Relaxed surfaces of AgGe2As3 (Cc)

Miller indices refer to the conventional cell with roughly a = 7.1 Å, b = 12.4 Å, c = 7.1 Å, beta = 108.0°. A slab's termination, or an adsorbate's site, needn't be the most stable one. Unless it was free, the lattice is the bulk crystal's, which may come from another functional.

A (001) slab (4 Ag, 12 As and 8 Ge atoms), relaxed in r2SCAN with the first 12 atoms held:
24
Lattice="7.0199 0 0 3.51 6.1523 0 0 0 25.2151" pbc="T T F"
As 2.463 0.96 10.52
As 6.024 3.142 10.569
As 9.497 5.007 10.572
Ag 4.873 1.004 11.365
Ge 8.412 3.013 11.374
Ge 4.74 5.119 11.354
As 4.9 5.192 13.841
As 4.914 1.145 13.893
As 8.461 3.01 13.89
Ge 7.177 1.033 14.675
Ge 3.829 3.14 14.695
Ag 7.309 5.148 14.685
As 6.856 1.979 7.025
As 6.465 5.836 6.97
Ag 8.923 6.113 7.602
Ge 1.949 1.575 8.165
Ge 5.768 3.842 8.188
As 3.154 3.897 8.257
As 7.377 1.016 17.127
As 3.991 3.303 17.156
As 7.691 5.086 17.298
Ag 2.854 1.056 17.475
Ge 6.38 3.186 17.61
Ge 9.911 5.2 18.39

A (11-1) slab (6 Ag, 18 As and 12 Ge atoms), relaxed in r2SCAN with the first 12 atoms held:
36
Lattice="7.0832 0 0 -2.4151 7.8751 0 0 0 28.6355" pbc="T T F"
As 2.181 0.79 12.342
As 1.141 4.727 12.436
Ag 5.804 4.006 12.781
Ge 6.922 0.132 12.86
As 5.703 1.818 14.05
As 4.649 5.855 14.11
Ge 3.433 1.117 14.443
Ge 2.335 5.088 14.496
As 2.362 2.945 15.813
As 1.04 6.848 15.758
Ag -0.066 2.242 16.191
Ge -1.314 6.259 16.294
As 5.093 0.654 7.176
As 2.876 6.071 7.407
Ag 2.758 1.22 7.973
As -0.749 6.788 8.618
Ge 0.965 5.216 8.679
As 0.965 2.758 9.013
Ge 5.746 1.658 9.327
Ge 4.279 5.785 9.406
As 4.535 3.551 10.585
As 3.256 7.549 10.826
Ag 0.687 6.725 10.854
Ge 2.183 2.974 11.162
As 5.804 4.073 17.472
As 0.072 0.123 17.553
Ge 3.458 3.483 17.963
Ag 2.293 7.355 17.975
As 2.094 5.066 19.12
As 3.485 1.372 19.2
Ge 1.274 0.384 19.65
Ge -0.173 4.394 19.665
Ag 3.78 6.021 20.732
Ge 5.113 0.617 20.794
As -0.062 2.156 20.872
As -0.83 6.299 21.154

A (021) slab (6 Ag, 18 As and 12 Ge atoms), relaxed in r2SCAN with the first 14 atoms held:
36
Lattice="7.0199 0 0 -1.3637 9.0526 0 0 0 27.6949" pbc="T T F"
Ag 5.946 5.259 11.469
As 2.514 2.044 11.713
Ge 4.902 1.365 12.165
As 0.041 7.301 12.507
Ge 2.304 6.651 12.956
As 5.988 3.309 13.083
Ge 1.23 2.812 13.697
As 3.587 8.571 13.873
Ge -1.044 8.068 14.515
As 2.463 4.778 14.592
Ag 4.873 4.188 15.199
As 1.39 1.037 15.44
Ag 3.8 0.388 15.982
As 6.024 6.225 16.226
As 4.611 6.186 7.608
As 3.839 3.835 7.948
Ge 5.988 2.413 8.094
As 1.06 8.166 8.363
Ge -0.227 6.218 8.694
Ge 3.264 7.608 9.24
As 0.231 4.067 9.55
As 5.854 0.635 9.984
Ge 2.637 3.949 10.093
Ag 1.304 0.004 10.564
As 3.544 5.979 11.042
Ge 1.394 5.599 16.638
As 5.018 2.373 17.008
Ge 0.279 1.714 17.552
As 2.584 7.469 17.564
As 1.585 3.723 18.296
Ge 4.871 7.084 18.266
Ge 4.016 3.638 18.693
Ag 0.828 8.068 19.192
As 6.989 0.096 19.383
Ag -0.008 4.911 19.778
As 4.627 5.466 20.125

A (101) slab (10 Ag, 30 As and 20 Ge atoms), relaxed in r2SCAN with the first 12 atoms held:
60
Lattice="11.3188 0 0 0 12.3047 0 0 0 22.7546" pbc="T T F"
Ge 8.516 1.033 11.318
Ge 2.856 5.119 11.318
Ag 2.755 1.004 11.405
As 7.015 3.01 11.436
As 1.356 3.142 11.436
Ag 8.415 5.148 11.405
As 1.368 7.113 11.367
As 7.047 7.298 11.417
Ge 2.737 9.165 11.43
Ge 8.396 9.292 11.43
As 1.388 11.16 11.417
As 7.028 11.344 11.367
As 7.172 7.002 6.701
As 1.512 11.455 6.701
As 1.14 7.564 7.183
As 6.799 10.893 7.183
As 1.176 2.998 7.253
As 6.836 3.154 7.253
Ag 7.946 0.855 7.705
Ag 2.287 5.297 7.705
Ge 2.45 1.041 7.791
Ge 8.11 5.111 7.791
Ge 7.84 8.857 8.027
Ge 2.181 9.6 8.027
Ag 5.976 7.161 9.089
Ag 0.317 11.296 9.089
As 9.946 1.013 9.315
As 4.286 5.14 9.315
Ge 11.314 7.197 9.259
Ge 5.654 11.26 9.259
As 4.28 1.022 9.384
Ge 11.308 3.043 9.361
Ge 5.649 3.109 9.361
As 9.939 5.13 9.384
As 4.166 9.249 9.42
As 9.826 9.208 9.42
Ge 5.531 7.148 13.318
Ge 11.19 11.309 13.318
As 4.152 9.196 13.431
As 9.811 9.261 13.431
As 4.477 0.897 13.476
As 9.751 1.039 13.455
Ge 5.558 3.094 13.455
Ge 11.217 3.058 13.455
As 4.091 5.113 13.455
As 10.136 5.255 13.476
Ag 0.413 7.325 13.831
Ag 6.073 11.132 13.831
Ge 2.446 1.004 14.61
Ge 8.105 5.148 14.61
Ge 2.246 9.02 14.968
Ge 7.905 9.437 14.968
Ag 7.848 0.883 15.234
Ag 2.189 5.269 15.234
As 6.898 7.17 15.367
As 1.238 11.287 15.367
As 1.199 2.862 15.463
As 6.858 3.29 15.463
As 1.312 7.418 16.304
As 6.972 11.039 16.304
